Relaxed structures: Im-3m Mo(110) on Pbcn CaNb2O6(010)

11 cells of Mo(110) on 1 of CaNb2O6(010), with [1-13] along [001]; the film is strained by +1.4% and −0.3% in the plane and −0.4% along its normal. The learned potential PET-MAD placed the film on the substrate, for up to three pairs of terminations. DFT then relaxed up to 6 Å on each side of the interface, with the rest of the substrate held and the rest of the film rigid, and the same atoms of each slab alone.

The interface (14 Ca, 66 Mo, 28 Nb and 84 O atoms), relaxed in r2SCAN+rVV10:
192
Lattice="5.2063 0 0 0 14.9812 0 0 0 46.08" pbc="T T F"
O 0.32 1.59 7.128
O 2.274 13.392 7.13
O 4.796 6.008 7.374
O 3.007 8.973 7.371
O 2.954 3.638 7.568
O 4.852 11.348 7.567
Ca 1.3 7.485 8.139
Nb 1.454 2.492 8.153
Nb 1.143 12.488 8.158
Ca 3.902 14.978 8.332
Nb 4.035 4.93 8.556
Nb 3.771 10.048 8.552
O 0.427 3.802 9.072
O 2.174 11.177 9.072
O 2.224 1.213 9.166
O 2.556 5.975 9.221
O 0.049 9.008 9.215
O 0.377 13.768 9.171
O 5.184 6.03 10.065
O 2.627 8.95 10.063
O 4.765 1.37 10.194
O 3.041 13.609 10.191
O 3.139 3.835 10.465
O 4.67 11.148 10.465
Nb 1.456 5.067 10.774
Nb 1.146 9.915 10.77
Ca 1.302 -0.001 10.975
Ca 3.904 7.488 11.291
Nb 4.148 2.488 11.448
Nb 3.663 12.495 11.447
O 0.608 3.67 11.805
O 1.998 11.311 11.802
O 2.091 6.205 11.989
O 0.514 8.775 11.986
O 2.679 1.481 12.156
O 5.131 13.501 12.157
O 0.059 1.481 12.933
O 2.544 13.5 12.933
O 4.716 6.162 13.085
O 3.093 8.819 13.085
O 3.25 3.636 13.334
O 4.56 11.345 13.334
Nb 1.562 2.472 13.617
Nb 1.041 12.509 13.617
Ca 1.302 7.491 13.83
Ca 3.905 0 14.124
Nb 4.165 5.018 14.337
Nb 3.644 9.963 14.337
O 0.647 3.854 14.62
O 1.956 11.127 14.62
O 2.113 1.329 14.87
O 0.49 13.652 14.87
O 2.663 6.01 15.022
O 5.147 8.972 15.022
O 0.059 6.01 15.801
O 2.544 8.972 15.801
O 4.716 1.329 15.953
O 3.093 13.652 15.953
O 3.25 3.854 16.203
O 4.56 11.127 16.203
Nb 1.562 5.018 16.486
Nb 1.041 9.963 16.486
Ca 1.302 0 16.699
Ca 3.905 7.491 16.992
Nb 4.165 2.472 17.205
Nb 3.644 12.509 17.205
O 0.647 3.636 17.488
O 1.956 11.345 17.488
O 2.113 6.162 17.738
O 0.49 8.819 17.738
O 2.663 1.481 17.89
O 5.147 13.5 17.89
O 0.059 1.481 18.669
O 2.544 13.5 18.669
O 4.716 6.162 18.821
O 3.093 8.819 18.821
O 3.25 3.636 19.071
O 4.56 11.345 19.071
Nb 1.562 2.472 19.354
Nb 1.041 12.509 19.354
Ca 1.302 7.491 19.567
Ca 3.905 0 19.861
Nb 4.165 5.018 20.074
Nb 3.644 9.963 20.074
O 0.647 3.854 20.357
O 1.956 11.127 20.357
O 2.113 1.329 20.606
O 0.49 13.652 20.606
O 2.663 6.01 20.758
O 5.147 8.972 20.758
O 0.07 6 21.541
O 2.53 8.985 21.541
O 4.73 1.311 21.671
O 3.086 13.636 21.689
O 3.237 3.814 21.9
O 4.549 11.135 21.944
Nb 1.558 4.972 22.211
Nb 1.035 9.989 22.224
Ca 1.314 14.978 22.446
Ca 3.89 7.484 22.673
Nb 4.165 2.45 22.919
Nb 3.63 12.513 22.963
O 0.602 3.656 23.234
O 1.938 11.321 23.334
O 0.435 8.843 23.443
O 2.164 6.085 23.473
O 2.748 1.398 23.663
O 5.093 13.555 23.66
O 0.178 1.472 24.357
O 2.466 13.514 24.372
O 3.069 8.705 24.522
O 4.689 6.316 24.575
O 3.135 3.587 24.709
O 4.608 11.41 24.796
Ca 1.304 7.473 25.147
Nb 1.041 12.462 25.148
Nb 1.575 2.456 25.224
Ca 3.973 14.957 25.158
Nb 4.01 5.043 25.638
Nb 3.798 9.848 25.702
O 0.409 3.853 25.954
O 2.234 11.193 26.197
O 2.4 1.023 26.309
O 0.352 9.227 26.305
O 2.4 5.814 26.477
O 0.37 13.932 26.525
Mo 1.583 12.586 27.791
Mo 1.043 0.483 27.888
Mo 0.417 3.105 27.913
Mo 1.914 9.824 27.863
Mo 3.302 1.879 28.025
Mo 2.524 7.199 28.083
Mo 4.79 8.464 28.086
Mo 4.02 13.837 28.087
Mo 2.81 4.454 28.16
Mo 0.092 5.843 28.222
Mo 4.317 11.258 28.267
Mo 2.433 14.656 30.12
Mo 4.79 1.063 30.153
Mo 1.941 2.388 30.199
Mo 3.85 6.498 30.247
Mo 1.053 7.9 30.239
Mo 3.395 9.223 30.247
Mo 0.587 10.607 30.19
Mo 2.914 11.928 30.222
Mo 0.107 13.36 30.192
Mo 4.329 3.755 30.254
Mo 1.489 5.124 30.275
Mo 1.028 0.375 32.41
Mo 3.388 1.719 32.404
Mo 0.543 3.081 32.434
Mo 2.909 4.445 32.436
Mo 2.442 7.187 32.449
Mo 4.818 8.555 32.434
Mo 1.978 9.912 32.444
Mo 4.349 11.289 32.424
Mo 1.507 12.643 32.423
Mo 3.86 13.999 32.408
Mo 0.079 5.828 32.453
Mo 4.812 1.056 34.641
Mo 1.973 2.418 34.641
Mo 4.339 3.78 34.641
Mo 1.499 5.142 34.641
Mo 3.866 6.504 34.641
Mo 1.026 7.866 34.641
Mo 3.393 9.228 34.641
Mo 0.553 10.59 34.641
Mo 2.919 11.952 34.641
Mo 0.079 13.314 34.641
Mo 2.446 14.676 34.641
Mo 1.028 0.374 36.861
Mo 3.395 1.736 36.861
Mo 0.555 3.098 36.861
Mo 2.921 4.46 36.861
Mo 0.081 5.822 36.861
Mo 2.448 7.184 36.861
Mo 4.814 8.546 36.861
Mo 1.975 9.908 36.861
Mo 4.341 11.27 36.861
Mo 1.501 12.631 36.861
Mo 3.868 13.993 36.861
Mo 4.815 1.057 38.96
Mo 1.976 2.419 38.96
Mo 4.342 3.781 38.96
Mo 1.502 5.143 38.96
Mo 3.869 6.505 38.96
Mo 1.029 7.867 38.96
Mo 3.396 9.229 38.96
Mo 0.556 10.591 38.96
Mo 2.922 11.953 38.96
Mo 0.082 13.315 38.96
Mo 2.449 14.676 38.96

The slab of Pbcn CaNb2O6(010) alone (14 Ca, 28 Nb and 84 O atoms), relaxed in r2SCAN+rVV10:
126
Lattice="5.2063 0 0 0 14.9812 0 0 0 33.6" pbc="T T F"
O 0.32 1.59 7.082
O 2.274 13.392 7.083
O 4.796 6.008 7.327
O 3.007 8.973 7.324
O 2.954 3.638 7.521
O 4.852 11.348 7.52
Nb 1.454 2.492 8.106
Ca 1.3 7.485 8.092
Nb 1.143 12.488 8.111
Ca 3.902 14.978 8.285
Nb 4.035 4.93 8.509
Nb 3.771 10.048 8.505
O 0.427 3.802 9.025
O 2.174 11.177 9.025
O 2.224 1.213 9.119
O 0.377 13.768 9.125
O 2.556 5.975 9.174
O 0.049 9.008 9.168
O 5.184 6.03 10.018
O 2.627 8.95 10.016
O 4.765 1.37 10.147
O 3.041 13.609 10.144
O 3.139 3.835 10.418
O 4.67 11.148 10.418
Nb 1.456 5.067 10.727
Nb 1.146 9.915 10.723
Ca 1.302 -0.001 10.928
Ca 3.904 7.488 11.244
Nb 4.148 2.488 11.401
Nb 3.663 12.495 11.4
O 0.608 3.67 11.758
O 1.998 11.311 11.755
O 2.091 6.205 11.943
O 0.514 8.775 11.94
O 2.679 1.481 12.109
O 5.131 13.501 12.11
O 0.059 1.481 12.886
O 2.544 13.5 12.886
O 4.716 6.162 13.038
O 3.093 8.819 13.038
O 3.25 3.636 13.287
O 4.56 11.345 13.287
Nb 1.562 2.472 13.57
Nb 1.041 12.509 13.57
Ca 1.302 7.491 13.784
Ca 3.905 0 14.077
Nb 4.165 5.018 14.29
Nb 3.644 9.963 14.29
O 0.647 3.854 14.573
O 1.956 11.127 14.573
O 2.113 1.329 14.823
O 0.49 13.652 14.823
O 2.663 6.01 14.975
O 5.147 8.972 14.975
O 0.059 6.01 15.754
O 2.544 8.972 15.754
O 4.716 1.329 15.906
O 3.093 13.652 15.906
O 3.25 3.854 16.156
O 4.56 11.127 16.156
Nb 1.562 5.018 16.439
Nb 1.041 9.963 16.439
Ca 1.302 0 16.652
Ca 3.905 7.491 16.945
Nb 4.165 2.472 17.158
Nb 3.644 12.509 17.158
O 0.647 3.636 17.442
O 1.956 11.345 17.442
O 2.113 6.162 17.691
O 0.49 8.819 17.691
O 2.663 1.481 17.843
O 5.147 13.5 17.843
O 0.059 1.481 18.622
O 2.544 13.5 18.622
O 4.716 6.162 18.774
O 3.093 8.819 18.774
O 3.25 3.636 19.024
O 4.56 11.345 19.024
Nb 1.562 2.472 19.307
Nb 1.041 12.509 19.307
Ca 1.302 7.491 19.52
Ca 3.905 0 19.814
Nb 4.165 5.018 20.027
Nb 3.644 9.963 20.027
O 0.647 3.854 20.31
O 1.956 11.127 20.31
O 2.113 1.329 20.559
O 0.49 13.652 20.559
O 2.663 6.01 20.711
O 5.147 8.972 20.711
O 0.077 6.008 21.491
O 2.527 8.973 21.492
O 4.696 1.289 21.663
O 3.114 13.692 21.661
O 3.196 3.814 21.841
O 4.613 11.167 21.841
Nb 1.549 4.995 22.195
Nb 1.054 9.987 22.195
Ca 1.302 0 22.352
Ca 3.905 7.491 22.654
Nb 4.06 2.423 22.883
Nb 3.749 12.559 22.882
O 0.523 3.661 23.179
O 2.079 11.322 23.179
O 2.18 6.1 23.46
O 0.423 8.883 23.46
O 2.57 1.463 23.578
O 0.031 13.521 23.579
O 5.152 1.516 24.435
O 2.656 13.468 24.433
O 4.833 6.283 24.458
O 2.976 8.7 24.459
O 3.03 3.684 24.572
O 4.779 11.299 24.573
Nb 1.431 2.562 25.096
Nb 1.171 12.421 25.096
Ca 1.301 7.491 25.312
Ca 3.904 0 25.522
Nb 4.06 5.008 25.471
Nb 3.749 9.976 25.472
O 0.362 3.876 26.059
O 2.24 11.108 26.059
O 2.198 1.494 26.28
O 0.406 13.49 26.28
O 2.937 5.907 26.507
O 4.872 9.077 26.508

The strained slab of Im-3m Mo(110) alone (66 Mo atoms), relaxed in r2SCAN+rVV10:
66
Lattice="5.2063 0 0 0 14.9812 0 0 0 24" pbc="T T F"
Mo 1.012 0.378 6.565
Mo 3.378 1.737 6.565
Mo 0.539 3.101 6.566
Mo 2.905 4.464 6.566
Mo 0.065 5.825 6.565
Mo 2.432 7.187 6.565
Mo 4.798 8.549 6.565
Mo 1.959 9.91 6.565
Mo 4.325 11.272 6.566
Mo 1.485 12.635 6.566
Mo 3.851 13.998 6.565
Mo 4.798 1.058 8.659
Mo 1.958 2.42 8.659
Mo 4.325 3.782 8.659
Mo 1.485 5.144 8.659
Mo 3.852 6.506 8.659
Mo 1.012 7.868 8.659
Mo 3.378 9.23 8.659
Mo 0.539 10.591 8.659
Mo 2.905 11.953 8.659
Mo 0.066 13.315 8.659
Mo 2.432 14.677 8.659
Mo 1.012 0.377 10.885
Mo 3.378 1.739 10.885
Mo 0.538 3.101 10.885
Mo 2.905 4.463 10.885
Mo 0.065 5.825 10.885
Mo 2.432 7.187 10.885
Mo 4.798 8.549 10.885
Mo 1.958 9.911 10.885
Mo 4.325 11.273 10.885
Mo 1.485 12.635 10.885
Mo 3.851 13.997 10.885
Mo 4.798 1.058 13.1
Mo 1.958 2.42 13.1
Mo 4.324 3.782 13.1
Mo 1.485 5.144 13.1
Mo 3.851 6.506 13.1
Mo 1.011 7.868 13.1
Mo 3.378 9.23 13.1
Mo 0.538 10.592 13.1
Mo 2.904 11.954 13.1
Mo 0.065 13.316 13.1
Mo 2.431 14.678 13.1
Mo 1.013 0.376 15.319
Mo 3.38 1.738 15.319
Mo 0.54 3.1 15.319
Mo 2.906 4.462 15.319
Mo 0.067 5.824 15.319
Mo 2.433 7.186 15.319
Mo 4.8 8.548 15.319
Mo 1.96 9.909 15.319
Mo 4.326 11.271 15.319
Mo 1.487 12.633 15.319
Mo 3.853 13.995 15.319
Mo 4.801 1.059 17.419
Mo 1.961 2.421 17.419
Mo 4.327 3.783 17.419
Mo 1.488 5.145 17.419
Mo 3.854 6.507 17.419
Mo 1.014 7.869 17.419
Mo 3.381 9.231 17.419
Mo 0.541 10.593 17.419
Mo 2.908 11.955 17.419
Mo 0.068 13.316 17.419
Mo 2.434 14.678 17.419
